Relaxed structures from a DFT study of interstitial B at the coincidence interface of B20 CoSi(001) with O-terminated α-quartz SiO2(0001)

They can include metastable forms and reference structures, such as a clean host or a free molecule. Learned potentials proposed many of the starting structures, and made any amorphous part.

A slab (BCo81O84Si116, net moment 14.8 μB), relaxed in r2SCAN with the first 53 atoms held:
282
Lattice="8.7644 0 0 -4.3822 17.5288 0 0 0 35.24" pbc="T T F"
Si 1.779 1.91 15.223
Si 1.935 6.838 15.227
Si 5.923 9.866 15.174
Si 1.665 12.05 15.224
Si -2.712 14.77 15.237
Si 5.79 0.029 15.268
Si 5.902 5.007 15.296
O 5.599 11.293 15.894
O 2.257 5.487 15.989
O 2.32 0.68 16.086
O -2.026 13.551 16.119
O 5.605 1.396 16.151
O 0.958 2.953 16.174
O -3.425 15.816 16.23
O 1.158 16.252 16.186
O 5.63 6.295 16.271
O 6.083 8.739 16.335
O 1.351 13.187 16.349
O 1.503 8 16.36
O 1.635 10.843 16.373
O 6.093 3.86 16.478
Si -2.283 12.115 17.011
Si 5.41 2.585 17.376
Si 5.689 7.503 17.513
Co 2.191 9.478 17.699
Si 1.246 11.928 17.727
Si 1.324 3.064 17.773
Si 1.353 16.142 17.834
Si -3.097 16.15 17.826
Co 2.169 0.791 17.932
Co 6.529 5.221 17.875
Co 2.159 5.287 17.875
Si 1.224 7.343 17.906
Co -2.199 9.685 18.043
Co 2.145 14.01 18.05
Co 6.538 0.801 18.093
Co -2.212 14.024 18.121
Si -0.047 0.686 18.599
Si -0.047 5.081 18.567
Si -0.059 9.455 18.641
Si 4.325 13.792 18.649
Co 3.506 2.916 18.703
Si 4.292 5.077 18.677
Si 4.324 9.534 18.676
Co -0.844 11.763 18.687
Si 4.316 0.619 18.761
Co 7.871 2.94 18.836
Co -0.959 7.318 18.767
Co 3.523 7.393 18.766
Si -0.055 13.936 18.759
Co 3.342 11.687 18.855
Co -0.933 16.084 18.909
Co 3.48 16.097 18.883
O 3.842 3.483 6.539
O -0.762 5.767 6.508
O 3.686 8.123 6.613
O -0.455 11.108 6.559
O -0.423 16.077 6.577
O 7.143 1.264 6.733
O 3.517 12.863 6.782
O 6.401 2.264 7.751
O 1.09 4.449 7.755
O 1.148 9.532 7.798
O 1.085 14.447 7.925
O 2.406 15.06 7.94
O 2.391 5.03 8.033
Si -0.18 5.533 7.995
Si 3.534 3.786 8.101
Si 3.532 8.799 8.073
O 2.457 10.097 8.078
Si -0.074 10.66 8.06
Si 3.468 13.764 8.117
Si -0.101 15.627 8.089
Si 7.653 1.363 8.269
O 4.853 14.479 8.54
O 0.304 2 8.615
O 4.869 9.468 8.672
O 0.434 6.816 8.753
O -1.311 9.956 8.814
O 2.897 2.538 8.921
O 4.764 4.422 8.929
O 7.421 4.909 8.931
O -1.333 14.923 8.853
O 0.472 11.823 9.035
O 0.45 16.812 9.043
O 3.006 7.643 9.079
O 7.365 0.181 9.315
O 2.988 12.825 9.346
Si -2.712 14.599 9.61
Si 1.511 2.198 9.674
Si 6.142 9.566 9.652
Si 6.117 4.528 9.797
Si 1.616 7.198 9.773
Si 1.66 12.228 10.035
Si 1.665 17.113 10.049
O 6.433 8.154 10.388
O -2.513 13.218 10.43
O 1.645 0.834 10.506
O 6.429 3.109 10.526
O 1.17 3.402 10.697
O 1.103 8.453 10.654
O -3.087 15.749 10.68
O 1.901 5.968 10.78
O 5.805 10.654 10.807
O 2.121 15.774 10.825
O 2.116 10.933 10.89
O 5.867 5.643 10.95
O 5.532 0.691 11.115
O 1.073 13.34 11.064
Si -2.84 12.09 11.519
Si -2.985 17.125 11.497
Si 1.47 4.674 11.628
Si 6.083 7.117 11.562
Si 1.506 9.65 11.634
Si 5.977 2.117 11.724
Si 1.543 14.669 11.844
O 4.728 7.6 12.309
O 4.549 12.436 12.307
O 0.099 4.945 12.446
O 0.127 10.053 12.369
O 4.404 17.289 12.359
O 4.726 2.752 12.51
O -1.698 17.09 12.472
O -1.661 12.009 12.644
O 0.267 15.277 12.611
O 7.231 1.901 12.728
O 2.687 4.42 12.655
O -1.489 7.055 12.673
O 2.618 9.193 12.705
O 2.715 14.294 12.898
Si 8.178 0.8 13.449
Si 3.838 8.404 13.372
Si -0.639 11.013 13.387
Si -0.652 16.328 13.415
Si 3.777 3.597 13.491
Si -0.54 6.011 13.468
Si 3.83 13.286 13.467
O 0.698 1.523 14.086
O 0.285 17.455 14.109
O 0.655 6.791 14.222
O 4.75 9.493 14.163
O 0.441 11.906 14.205
O 4.722 4.651 14.302
O 4.94 14.138 14.267
O -1.427 10.051 14.433
O 3.054 2.633 14.541
O 3.241 7.38 14.455
O 3.067 12.246 14.477
O -1.493 15.45 14.475
O 7.267 0.055 14.585
O 7.304 5.21 14.552
Co 1.26 2.037 20.013
Si 2.151 4.279 20.012
Si 6.484 4.254 20.013
Co 5.619 6.397 20.027
Si 2.135 8.649 20.03
Co 1.219 10.75 19.997
Co 5.63 2.058 20.078
Co 1.259 6.414 20.055
Si 6.478 8.626 20.069
Co 5.62 10.805 20.12
Si -2.288 12.99 20.101
Si 2.105 13.037 20.118
Co -3.168 15.175 20.123
Si -2.277 17.414 20.115
Si 2.132 17.415 20.127
Co 1.237 15.191 20.172
Si 3.48 2.073 20.876
Si 7.888 2.076 20.9
Co 0.039 4.203 20.934
Si -0.893 6.431 20.858
Si 3.495 6.448 20.875
Si -0.919 10.832 20.866
Si 3.482 10.824 20.917
Co 4.373 4.188 20.953
Co 0.003 8.583 20.97
Co 4.381 8.583 20.979
Co 0.001 12.951 21.002
Co 4.359 12.952 21.039
Si -0.917 15.205 20.975
Si 3.488 15.208 20.95
Co 0.002 17.353 21.037
Co 4.387 17.355 21.013
Co 2.183 5.115 22.213
Co 6.558 5.12 22.188
Co -2.219 9.497 22.231
Co 2.169 9.52 22.216
Co 2.174 0.763 22.252
Co 6.564 0.76 22.25
Si 1.312 2.887 22.284
Si 5.69 2.893 22.282
Si 1.306 7.247 22.272
Si 5.689 7.248 22.277
Si 1.275 11.634 22.315
Si 5.686 11.641 22.342
Co -2.234 13.886 22.277
Co 2.181 13.886 22.283
Si -3.095 16.026 22.351
Si 1.295 16.044 22.373
Si -0.071 0.701 23.124
Co 7.85 2.95 23.149
Si -0.057 5.078 23.067
Si 4.311 5.065 23.093
Co -0.946 7.31 23.134
Co 3.446 7.297 23.135
Si 4.318 9.448 23.126
Si -0.102 9.464 23.104
Si -0.092 13.846 23.143
Si 4.284 0.699 23.166
Co 3.431 2.926 23.182
Co -0.954 11.672 23.178
Co 3.404 11.704 23.189
Si 4.308 13.842 23.179
Co -0.963 16.09 23.209
Co 3.426 16.081 23.205
Co 1.232 2.004 24.446
Co 5.632 2.058 24.422
Si 6.533 4.295 24.433
Co 1.246 6.361 24.416
Co 5.625 6.379 24.421
Si 2.145 8.598 24.443
Co 1.266 10.714 24.419
Si 2.127 4.221 24.508
Si 6.512 8.619 24.519
Co 5.616 10.761 24.481
Co -3.179 15.159 24.516
Co 1.275 15.162 24.484
Si -2.27 13.001 24.569
Si 2.103 12.974 24.604
Si -2.28 17.378 24.575
Si 2.096 17.446 24.561
Si 7.814 2.052 25.29
Co 0.008 4.202 25.34
Si -0.875 6.449 25.308
Si 3.509 6.428 25.308
Co 4.384 8.543 25.344
Co -0.012 8.592 25.3
Co -0.073 12.994 25.273
Si -0.893 15.154 25.296
Co 4.317 17.407 25.301
Si 3.515 2.015 25.364
Co 4.386 4.196 25.355
Si 3.491 10.829 25.359
Si -0.812 10.854 25.436
Co 4.358 12.963 25.404
Si 3.464 15.166 25.416
Co -0.032 17.344 25.42
B 5.965 3.193 26.216
Co 2.216 9.434 26.545
Co 2.19 5.099 26.61
Co 6.547 5.142 26.578
Si 1.308 7.314 26.615
Co -2.197 9.515 26.629
Co 2.056 0.771 26.659
Co 2.247 16.617 26.72
Co 2.041 13.764 26.787
Co -2.244 13.939 26.77
Co 5.943 1.352 26.891
Si 1.268 2.907 26.922
Si 5.66 7.286 26.93
Co 1.101 11.506 26.863
Si 5.686 11.627 26.94
Co 0.242 15.449 27.314
Co 4.692 16.009 27.315
Si 8.367 0.785 27.367
Co 7.756 2.998 27.377
Co 3.629 2.817 27.506
Si 4.317 5.159 27.527
Co -0.84 7.314 27.49
Co 3.407 7.276 27.484
Si 4.34 9.434 27.522
Si -0.064 9.488 27.528
Co 3.439 11.586 27.498
Si -0.229 13.182 27.538
Si -1.869 16.185 27.475
Si -0.062 5.043 27.593
Si 4.309 13.677 27.611
Si 4.122 0.355 27.677
Si 5.773 3.357 28.347
Si 2.637 15.288 28.454
Si 1.941 10.366 28.734
Si 1.536 6.369 28.754

A slab (Co81O84Si116, net moment 17.3 μB), relaxed in r2SCAN with the first 53 atoms held:
281
Lattice="8.7644 0 0 -4.3822 17.5288 0 0 0 35.24" pbc="T T F"
Si 1.779 1.91 15.223
Si 1.935 6.838 15.227
Si 5.923 9.866 15.174
Si 1.665 12.05 15.224
Si -2.712 14.77 15.237
Si 5.79 0.029 15.268
Si 5.902 5.007 15.296
O 5.599 11.293 15.894
O 2.257 5.487 15.989
O 2.32 0.68 16.086
O -2.026 13.551 16.119
O 5.605 1.396 16.151
O 0.958 2.953 16.174
O -3.425 15.816 16.23
O 1.158 16.252 16.186
O 5.63 6.295 16.271
O 6.083 8.739 16.335
O 1.351 13.187 16.349
O 1.503 8 16.36
O 1.635 10.843 16.373
O 6.093 3.86 16.478
Si -2.283 12.115 17.011
Si 5.41 2.585 17.376
Si 5.689 7.503 17.513
Co 2.191 9.478 17.699
Si 1.246 11.928 17.727
Si 1.324 3.064 17.773
Si 1.353 16.142 17.834
Si -3.097 16.15 17.826
Co 2.169 0.791 17.932
Co 6.529 5.221 17.875
Co 2.159 5.287 17.875
Si 1.224 7.343 17.906
Co -2.199 9.685 18.043
Co 2.145 14.01 18.05
Co 6.538 0.801 18.093
Co -2.212 14.024 18.121
Si -0.047 0.686 18.599
Si -0.047 5.081 18.567
Si -0.059 9.455 18.641
Si 4.325 13.792 18.649
Co 3.506 2.916 18.703
Si 4.292 5.077 18.677
Si 4.324 9.534 18.676
Co -0.844 11.763 18.687
Si 4.316 0.619 18.761
Co 7.871 2.94 18.836
Co -0.959 7.318 18.767
Co 3.523 7.393 18.766
Si -0.055 13.936 18.759
Co 3.342 11.687 18.855
Co -0.933 16.084 18.909
Co 3.48 16.097 18.883
O 3.844 3.487 6.538
O -0.76 5.769 6.504
O 3.689 8.126 6.611
O -0.451 11.111 6.557
O -0.42 16.076 6.575
O 7.139 1.266 6.731
O 3.517 12.852 6.783
O 6.398 2.265 7.751
O 1.089 4.449 7.752
O 1.149 9.534 7.79
O 1.084 14.442 7.926
O 2.405 15.055 7.935
O 2.389 5.028 8.035
Si -0.182 5.533 7.993
Si 3.532 3.784 8.1
Si 3.531 8.799 8.071
O 2.457 10.097 8.08
Si -0.074 10.659 8.058
Si 3.466 13.758 8.115
Si -0.1 15.624 8.087
Si 7.65 1.363 8.267
O 4.853 14.472 8.535
O 0.301 1.998 8.614
O 4.867 9.468 8.676
O 0.431 6.815 8.754
O -1.313 9.951 8.806
O -1.335 14.918 8.846
O 2.894 2.535 8.915
O 4.76 4.419 8.932
O 7.417 4.909 8.925
O 0.469 11.817 9.04
O 0.449 16.807 9.043
O 3.004 7.641 9.074
O 7.362 0.18 9.312
O 2.985 12.824 9.346
Si 6.143 9.566 9.65
Si -2.714 14.599 9.605
Si 1.508 2.201 9.672
Si 6.116 4.527 9.796
Si 1.615 7.2 9.771
Si 1.658 12.228 10.036
Si 1.664 17.112 10.048
O 6.435 8.154 10.388
O -2.513 13.224 10.435
O 1.643 0.843 10.514
O 6.429 3.109 10.527
O 1.103 8.459 10.647
O 1.169 3.411 10.688
O -3.091 15.757 10.665
O 1.9 5.975 10.785
O 5.811 10.657 10.804
O 2.121 15.774 10.826
O 5.868 5.643 10.948
O 2.116 10.937 10.896
O 5.53 0.692 11.112
O 1.069 13.342 11.062
Si -2.837 12.091 11.519
Si -2.984 17.125 11.494
Si 1.472 4.676 11.626
Si 6.085 7.116 11.561
Si 1.506 9.65 11.633
Si 5.979 2.116 11.723
Si 1.544 14.668 11.844
O 4.732 7.599 12.31
O 4.551 12.431 12.309
O 0.102 4.942 12.45
O 0.128 10.05 12.371
O 4.407 17.283 12.362
O 4.73 2.749 12.514
O -1.695 17.083 12.465
O 2.691 4.416 12.649
O -1.657 12.009 12.643
O 0.272 15.274 12.617
O 7.236 1.896 12.723
O -1.486 7.053 12.67
O 2.618 9.188 12.703
O 2.718 14.29 12.894
Si 8.18 0.796 13.448
Si 3.839 8.403 13.372
Si -0.638 11.012 13.387
Si -0.65 16.326 13.415
Si 3.779 3.596 13.491
Si -0.538 6.01 13.468
Si 3.832 13.283 13.467
O 0.699 1.521 14.086
O 0.285 17.456 14.11
O 0.655 6.791 14.222
O 4.75 9.493 14.163
O 0.442 11.906 14.204
O 4.721 4.652 14.302
O 4.941 14.138 14.267
O -1.427 10.051 14.434
O 3.053 2.634 14.541
O 3.241 7.379 14.456
O 3.068 12.246 14.478
O -1.494 15.451 14.476
O 7.267 0.054 14.585
O 7.304 5.21 14.551
Co 1.252 2.034 20.023
Si 6.476 4.248 20.008
Si 2.147 4.277 20.017
Co 5.619 6.395 20.034
Si 2.136 8.649 20.029
Co 1.223 10.751 19.994
Co 5.621 2.05 20.086
Co 1.255 6.405 20.055
Si 6.481 8.627 20.069
Co 5.625 10.806 20.118
Si -2.287 12.989 20.098
Si 2.11 13.036 20.115
Co -3.168 15.181 20.12
Si -2.28 17.413 20.116
Si 2.131 17.414 20.125
Co 1.239 15.19 20.169
Si 3.477 2.074 20.884
Si 7.874 2.071 20.901
Co 4.373 4.194 20.947
Si -0.892 6.439 20.86
Si 3.491 6.447 20.876
Si -0.913 10.83 20.863
Si 3.488 10.824 20.914
Si 3.489 15.205 20.947
Co 0.023 4.188 20.967
Co 0.009 8.587 20.969
Co 4.385 8.581 20.978
Co 0.008 12.946 20.999
Co 4.361 12.95 21.035
Si -0.916 15.204 20.968
Co 0.01 17.353 21.042
Co 4.374 17.357 21.031
Co 2.178 5.114 22.217
Co 6.566 5.114 22.182
Co -2.211 9.5 22.23
Co 2.18 9.522 22.214
Co 2.164 0.758 22.251
Co 6.571 0.762 22.27
Si 1.309 2.881 22.302
Si 5.668 2.892 22.29
Si 1.31 7.249 22.268
Si 5.694 7.25 22.278
Si 1.29 11.634 22.313
Si 5.701 11.643 22.337
Co -2.219 13.878 22.27
Co 2.192 13.883 22.28
Si -3.094 16.022 22.341
Si 1.296 16.032 22.37
Si -0.074 5.085 23.086
Si 4.312 5.069 23.093
Co -0.94 7.315 23.128
Co 3.452 7.301 23.131
Si 4.329 9.45 23.123
Si -0.09 9.471 23.101
Si -0.076 13.842 23.131
Si -0.072 0.694 23.164
Si 4.271 0.692 23.172
Co 3.437 2.93 23.171
Co 7.79 2.953 23.154
Co -0.932 11.683 23.183
Co 3.419 11.704 23.19
Si 4.324 13.833 23.172
Co -0.973 16.106 23.182
Co 3.423 16.078 23.206
Co 5.601 2.012 24.413
Co 1.248 6.379 24.406
Co 5.635 6.376 24.412
Si 2.156 8.604 24.438
Co 1.282 10.722 24.421
Co 1.235 2.016 24.457
Si 2.121 4.237 24.495
Si 6.509 4.263 24.527
Si 6.525 8.621 24.512
Co 5.638 10.759 24.471
Co 1.295 15.13 24.469
Co -3.155 15.155 24.49
Si -2.238 12.995 24.571
Si 2.14 12.964 24.634
Si -2.289 17.381 24.614
Si 2.1 17.387 24.602
Si -0.932 15.156 25.202
Si 3.469 2.075 25.344
Si 7.873 2.11 25.301
Co -0.01 4.241 25.332
Co 4.376 4.221 25.341
Si 3.526 6.439 25.311
Si -0.872 6.461 25.309
Co 4.401 8.544 25.34
Co -0.001 8.604 25.291
Co -0.035 13.04 25.322
Si 3.516 10.824 25.357
Si -0.788 10.869 25.437
Co 4.409 12.944 25.4
Si 3.523 15.116 25.408
Co 4.307 17.385 25.366
Co -0.034 17.351 25.455
Co 2.244 9.432 26.542
Co 6.477 1 26.637
Co 2.173 5.157 26.578
Co 6.558 5.205 26.616
Si 1.31 7.335 26.617
Co -2.173 9.514 26.616
Co 2.138 0.796 26.705
Co 2.158 13.722 26.846
Co -2.207 13.922 26.773
Co 2.201 16.277 26.793
Si 1.249 2.964 26.89
Si 5.668 7.298 26.944
Co 1.134 11.484 26.86
Si 5.734 11.61 26.938
Si 5.626 3.084 27.015
Co 0.212 15.16 27.09
Co -3.919 16.03 27.33
Si -0.125 0.848 27.443
Co 7.836 3.015 27.449
Si -1.639 16.285 27.387
Si 4.362 0.894 27.502
Co 3.43 3.018 27.474
Si 4.304 5.169 27.529
Co 3.415 7.303 27.488
Co -0.831 7.357 27.491
Si 4.374 9.432 27.524
Si -0.041 9.504 27.527
Co 3.488 11.563 27.497
Si -0.073 5.095 27.586
Si -0.268 13.034 27.609
Si 4.429 13.633 27.632
Si 2.879 15.207 28.612
Si 1.583 6.373 28.744
Si 1.987 10.358 28.739

A slab (BCo81O84Si116, net moment 14.4 μB), relaxed in r2SCAN with the first 53 atoms held:
282
Lattice="8.7644 0 0 -4.3822 17.5288 0 0 0 35.24" pbc="T T F"
Si 1.779 1.91 15.223
Si 1.935 6.838 15.227
Si 5.923 9.866 15.174
Si 1.665 12.05 15.224
Si -2.712 14.77 15.237
Si 5.79 0.029 15.268
Si 5.902 5.007 15.296
O 5.599 11.293 15.894
O 2.257 5.487 15.989
O 2.32 0.68 16.086
O -2.026 13.551 16.119
O 5.605 1.396 16.151
O 0.958 2.953 16.174
O -3.425 15.816 16.23
O 1.158 16.252 16.186
O 5.63 6.295 16.271
O 6.083 8.739 16.335
O 1.351 13.187 16.349
O 1.503 8 16.36
O 1.635 10.843 16.373
O 6.093 3.86 16.478
Si -2.283 12.115 17.011
Si 5.41 2.585 17.376
Si 5.689 7.503 17.513
Co 2.191 9.478 17.699
Si 1.246 11.928 17.727
Si 1.324 3.064 17.773
Si 1.353 16.142 17.834
Si -3.097 16.15 17.826
Co 2.169 0.791 17.932
Co 6.529 5.221 17.875
Co 2.159 5.287 17.875
Si 1.224 7.343 17.906
Co -2.199 9.685 18.043
Co 2.145 14.01 18.05
Co 6.538 0.801 18.093
Co -2.212 14.024 18.121
Si -0.047 0.686 18.599
Si -0.047 5.081 18.567
Si -0.059 9.455 18.641
Si 4.325 13.792 18.649
Co 3.506 2.916 18.703
Si 4.292 5.077 18.677
Si 4.324 9.534 18.676
Co -0.844 11.763 18.687
Si 4.316 0.619 18.761
Co 7.871 2.94 18.836
Co -0.959 7.318 18.767
Co 3.523 7.393 18.766
Si -0.055 13.936 18.759
Co 3.342 11.687 18.855
Co -0.933 16.084 18.909
Co 3.48 16.097 18.883
O -0.743 5.886 6.441
O 3.861 3.634 6.539
O -0.343 11.451 6.608
O -0.329 16.157 6.585
O 7.129 1.389 6.72
O 3.721 9.864 6.801
O 0.82 10.383 6.937
O 3.415 12.316 7.204
B 3.298 10.998 7.501
O 1.044 4.509 7.734
O 2.374 14.803 7.718
O 6.344 2.293 7.796
Si -0.24 5.593 7.934
O 1.024 14.262 7.969
Si -0.085 15.525 8.042
Si 3.501 3.835 8.101
O 2.336 5.068 8.075
Si -0.179 10.882 8.117
Si 3.383 13.581 8.239
Si 7.616 1.394 8.267
Si 3.634 9.09 8.268
O 4.83 14.256 8.467
O 2.786 7.769 8.613
O 0.251 2.026 8.675
O -1.291 9.921 8.73
O -1.372 14.793 8.706
O 2.86 2.539 8.841
O 7.35 4.916 8.814
O 0.311 6.863 8.781
O 2.974 10.517 8.799
O 5.097 8.843 8.875
O 4.688 4.457 9.006
O 0.421 16.688 9.052
O 7.317 0.145 9.231
O 0.38 11.812 9.282
Si -2.74 14.586 9.522
Si 1.593 7.321 9.629
Si 1.5 2.277 9.672
Si 6.298 9.472 9.731
O 2.856 13.038 9.661
Si 6.104 4.582 9.77
Si 1.628 17.12 10.019
Si 1.532 12.354 10.271
O 1.24 8.681 10.447
O -3.106 15.89 10.412
O 6.443 3.191 10.544
O -2.543 13.329 10.528
O 1.644 0.983 10.614
O 1.229 3.582 10.588
O 5.787 10.729 10.614
O 1.948 6.172 10.73
O -1.959 8.29 10.697
O 5.945 5.759 10.876
O 2.118 15.85 10.881
O 5.482 0.766 11.004
O 0.839 13.514 11.158
O 1.97 11.167 11.265
Si -2.956 17.139 11.425
Si -2.803 12.075 11.49
Si 1.542 4.828 11.55
Si 6.171 7.151 11.64
Si 5.983 2.14 11.688
Si 1.51 9.686 11.668
Si 1.566 14.741 11.908
O 4.753 7.631 12.257
O -1.634 16.967 12.346
O 0.172 5.032 12.405
O 4.635 12.306 12.386
O -4.298 17.229 12.356
O 4.758 2.763 12.527
O 0.117 9.827 12.468
O -1.563 11.889 12.526
O 7.261 1.834 12.641
O 2.769 4.512 12.556
O 2.65 9.141 12.65
O 2.818 14.218 12.781
O -1.559 6.987 12.866
O 0.449 15.365 12.861
Si 8.194 0.753 13.414
Si 3.859 8.384 13.356
Si -0.601 10.927 13.381
Si 3.778 3.636 13.455
Si -0.521 5.955 13.528
Si 3.877 13.229 13.461
Si -0.642 16.372 13.457
O 0.683 1.484 14.104
O 4.59 0.027 14.171
O 4.758 9.477 14.157
O 0.474 11.857 14.169
O 4.721 4.673 14.295
O 0.643 6.782 14.262
O 4.962 14.12 14.256
O 3.24 7.363 14.432
O 7.239 0.021 14.529
O 2.991 2.684 14.474
O -1.423 10.054 14.466
O 3.075 12.252 14.495
O -1.52 15.492 14.478
O 7.346 5.096 14.588
Co 1.252 2.034 20.023
Si 6.476 4.248 20.008
Si 2.147 4.277 20.017
Co 5.62 6.394 20.034
Si 2.136 8.649 20.029
Co 1.223 10.751 19.994
Co 5.621 2.05 20.086
Co 1.255 6.404 20.055
Si 6.482 8.627 20.069
Co 5.625 10.806 20.118
Si -2.287 12.989 20.098
Si 2.11 13.036 20.115
Co -3.168 15.181 20.12
Si -2.28 17.414 20.116
Si 2.131 17.414 20.125
Co 1.239 15.19 20.169
Si 3.477 2.074 20.885
Si 7.875 2.07 20.901
Co 4.373 4.194 20.947
Si -0.892 6.439 20.86
Si 3.492 6.447 20.876
Si -0.913 10.83 20.863
Si 3.489 10.824 20.914
Si 3.489 15.205 20.947
Co 0.023 4.188 20.967
Co 0.009 8.587 20.969
Co 4.385 8.581 20.978
Co 0.008 12.946 20.999
Co 4.361 12.95 21.035
Si -0.916 15.204 20.968
Co 0.011 17.352 21.042
Co 4.374 17.357 21.031
Co 2.178 5.114 22.217
Co 6.566 5.114 22.183
Co -2.211 9.5 22.23
Co 2.18 9.522 22.214
Co 2.164 0.758 22.251
Co 6.571 0.762 22.27
Si 1.309 2.881 22.302
Si 5.668 2.892 22.29
Si 1.31 7.249 22.268
Si 5.694 7.25 22.278
Si 1.29 11.634 22.313
Si 5.701 11.643 22.337
Co -2.219 13.878 22.27
Co 2.192 13.883 22.28
Si -3.094 16.021 22.341
Si 1.296 16.032 22.37
Si -0.073 5.085 23.086
Si 4.312 5.069 23.092
Co -0.94 7.315 23.128
Co 3.452 7.301 23.13
Si 4.329 9.449 23.123
Si -0.09 9.471 23.101
Si -0.076 13.842 23.131
Si -0.072 0.694 23.164
Si 4.271 0.692 23.172
Co 3.438 2.93 23.17
Co 7.79 2.953 23.154
Co -0.932 11.683 23.183
Co 3.419 11.704 23.19
Si 4.324 13.833 23.172
Co -0.973 16.106 23.182
Co 3.423 16.078 23.206
Co 5.602 2.012 24.413
Co 1.248 6.378 24.406
Co 5.635 6.376 24.412
Si 2.156 8.604 24.438
Co 1.282 10.722 24.421
Co 1.235 2.017 24.456
Si 2.121 4.236 24.495
Si 6.509 4.263 24.526
Si 6.525 8.62 24.512
Co 5.638 10.759 24.471
Co 1.295 15.129 24.469
Co -3.155 15.155 24.49
Si -2.238 12.995 24.571
Si 2.14 12.964 24.634
Si -2.289 17.381 24.614
Si 2.101 17.386 24.602
Si -0.932 15.155 25.202
Si 3.469 2.075 25.344
Si 7.873 2.109 25.301
Co -0.009 4.24 25.331
Co 4.376 4.221 25.341
Si 3.526 6.439 25.31
Si -0.872 6.46 25.309
Co 4.401 8.543 25.34
Co -0.001 8.604 25.291
Co -0.035 13.04 25.322
Si 3.516 10.824 25.357
Si -0.788 10.868 25.436
Co 4.409 12.943 25.4
Si 3.523 15.116 25.408
Co 4.306 17.385 25.366
Co -0.033 17.351 25.455
Co 2.244 9.432 26.542
Co 6.477 1 26.637
Co 2.173 5.157 26.578
Co 6.559 5.204 26.616
Si 1.31 7.335 26.616
Co -2.173 9.514 26.616
Co 2.138 0.795 26.705
Co 2.158 13.722 26.845
Co -2.207 13.922 26.773
Co 2.201 16.276 26.793
Si 1.25 2.964 26.89
Si 5.668 7.298 26.944
Co 1.134 11.484 26.861
Si 5.733 11.61 26.937
Si 5.626 3.084 27.015
Co 0.212 15.16 27.09
Co -3.919 16.029 27.33
Si -0.124 0.847 27.443
Co 7.837 3.014 27.449
Si -1.64 16.284 27.387
Si 4.363 0.894 27.501
Co 3.43 3.018 27.474
Si 4.304 5.169 27.529
Co 3.415 7.303 27.488
Co -0.831 7.356 27.491
Si 4.374 9.432 27.524
Si -0.041 9.504 27.526
Co 3.488 11.563 27.497
Si -0.073 5.094 27.585
Si -0.268 13.034 27.609
Si 4.428 13.633 27.632
Si 2.879 15.206 28.612
Si 1.583 6.373 28.744
Si 1.988 10.357 28.739
